Relaxed surfaces of Ca3SbB (Pm-3m)

Miller indices refer to the conventional cell with roughly a = 5.2 Å. A slab's termination, or an adsorbate's site, needn't be the most stable one. Unless it was free, the lattice is the bulk crystal's, which may come from another functional.

A (100) slab (4 B, 12 Ca and 4 Sb atoms, net moment 0.6 μB), relaxed in r2SCAN with the first 10 atoms held:
20
Lattice="5.1717 0 0 0 5.1717 0 0 0 32.7744" pbc="T T F"
Ca 2.586 0 12.583
Ca 0 2.586 12.583
B 2.586 2.586 12.583
Sb 0 0 15.119
Ca 2.586 2.586 15.119
Ca 2.586 0 17.655
Ca 0 2.586 17.655
B 2.586 2.586 17.655
Sb 0 0 20.192
Ca 2.586 2.586 20.192
B 2.586 2.586 7.446
Ca 2.586 0 7.634
Ca 0 2.586 7.634
Sb 0 0 9.991
Ca 2.586 2.586 10.058
Ca 2.586 0 22.823
Ca 0 2.586 22.823
B 2.586 2.586 22.847
Sb 0 0 24.994
Ca 2.586 2.586 25.466

A (110) slab (6 B, 18 Ca and 6 Sb atoms), relaxed in r2SCAN with the first 14 atoms held:
30
Lattice="7.3139 0 0 0 10.1454 0 0 0 25.9909" pbc="T T F"
Ca 1.828 2.536 11.167
Ca 5.485 2.536 11.167
Ca 1.828 7.609 11.167
Ca 5.485 7.609 11.167
Sb 0 0 12.995
Ca 3.657 0 12.995
B 3.657 2.536 12.995
Sb 0 5.073 12.995
Ca 3.657 5.073 12.995
B 3.657 7.609 12.995
Ca 1.828 2.536 14.824
Ca 5.485 2.536 14.824
Ca 1.828 7.609 14.824
Ca 5.485 7.609 14.824
Ca 2.724 2.536 7.973
Ca 2.724 7.609 7.973
B 0.291 2.536 9.05
B 0.291 7.609 9.05
Ca 7.204 0 9.253
Ca 7.204 5.073 9.253
Sb 3.708 0 9.63
Sb 3.708 5.073 9.63
Sb 3.708 0 16.361
Sb 3.708 5.073 16.361
Ca 7.204 0 16.738
Ca 7.204 5.073 16.738
B 0.291 2.536 16.94
B 0.291 7.609 16.94
Ca 2.724 2.536 18.018
Ca 2.724 7.609 18.018

A (310) slab (14 B, 42 Ca and 14 Sb atoms, net moment 0.1 μB), relaxed in r2SCAN with the first 26 atoms held:
70
Lattice="10.1454 0 0 0 16.3544 0 0 0 26.4681" pbc="T T F"
Sb 0 1.635 11.599
Sb 5.073 1.635 11.599
Ca 0 9.813 11.599
B 2.536 9.813 11.599
Ca 5.073 9.813 11.599
B 7.609 9.813 11.599
Ca 2.536 7.359 12.416
Ca 7.609 7.359 12.416
Ca 2.536 15.537 12.416
Ca 7.609 15.537 12.416
Ca 0 4.906 13.234
B 2.536 4.906 13.234
Ca 5.073 4.906 13.234
B 7.609 4.906 13.234
Sb 0 13.084 13.234
Sb 5.073 13.084 13.234
Ca 2.536 2.453 14.052
Ca 7.609 2.453 14.052
Ca 2.536 10.63 14.052
Ca 7.609 10.63 14.052
Ca 0 0 14.869
B 2.536 0 14.869
Ca 5.073 0 14.869
B 7.609 0 14.869
Sb 0 8.177 14.869
Sb 5.073 8.177 14.869
Ca 2.536 13.018 7.663
Ca 2.536 5.859 7.889
Ca 7.609 5.924 7.925
B 2.536 3.352 8.268
B 7.609 3.403 8.274
Ca 0.004 3.413 8.418
Ca 5.068 3.413 8.418
Sb 0.108 11.425 8.802
Sb 4.965 11.425 8.802
Ca 7.609 9.472 8.974
Ca 2.536 9.279 9.079
Ca 2.536 0.905 9.313
Ca 7.609 0.991 9.345
B 2.536 14.697 9.706
Sb 0.013 6.554 9.879
Sb 5.06 6.554 9.879
B 7.609 14.822 9.888
Ca 0.012 14.474 9.994
Ca 5.06 14.474 9.994
Ca 2.536 4.044 10.837
Ca 7.609 4.092 10.838
Ca 7.609 12.291 10.806
Ca 2.536 12.313 11.038
Ca 7.609 13.878 15.483
Ca 2.536 5.351 15.789
Ca 7.609 5.45 15.755
Ca 2.536 13.96 15.91
Sb 5.076 3.206 16.225
Sb 10.142 3.206 16.225
Ca 5.08 11.712 16.523
Ca 10.138 11.712 16.523
B 2.536 11.304 16.585
B 7.609 11.471 16.781
Ca 2.536 8.717 17.001
Ca 7.609 8.849 17.057
Ca 7.609 0.84 17.364
Ca 2.536 0.919 17.365
Sb 5.18 14.912 17.679
Sb 10.038 14.912 17.679
Ca 5.085 5.69 18.213
Ca 10.133 5.69 18.213
B 2.536 6.386 18.29
B 7.609 6.462 18.269
Ca 7.609 13.27 18.774

A (210) slab (6 B, 18 Ca and 6 Sb atoms, net moment 2 μB), relaxed in r2SCAN with the first 13 atoms held:
30
Lattice="5.1717 0 0 0 11.3875 0 0 0 28.8428" pbc="T T F"
Ca 0 5.605 12.118
B 2.586 5.605 12.118
Ca 2.586 11.298 12.118
Sb 0 2.171 13.269
Ca 2.586 7.864 13.269
Ca 2.586 4.43 14.421
Ca 0 10.124 14.421
B 2.586 10.124 14.421
Ca 2.586 0.996 15.573
Sb 0 6.69 15.573
Ca 0 3.256 16.725
B 2.586 3.256 16.725
Ca 2.586 8.95 16.725
B 2.586 7.822 7.349
Ca 0 7.127 7.385
Ca 2.586 9.839 8.964
Sb 0 4.495 9.171
B 2.586 0.906 9.687
Ca 0 1.284 9.728
Ca 2.586 6.468 9.661
Ca 2.586 3.283 10.891
Sb 0 8.977 10.946
Ca 2.586 5.591 17.686
Sb 0 11.237 17.981
Ca 0 7.689 18.916
Ca 2.586 2.362 19.151
B 2.586 7.794 19.209
Sb 0 4.45 19.878
Ca 2.586 10.18 19.877
Ca 2.586 6.001 21.038
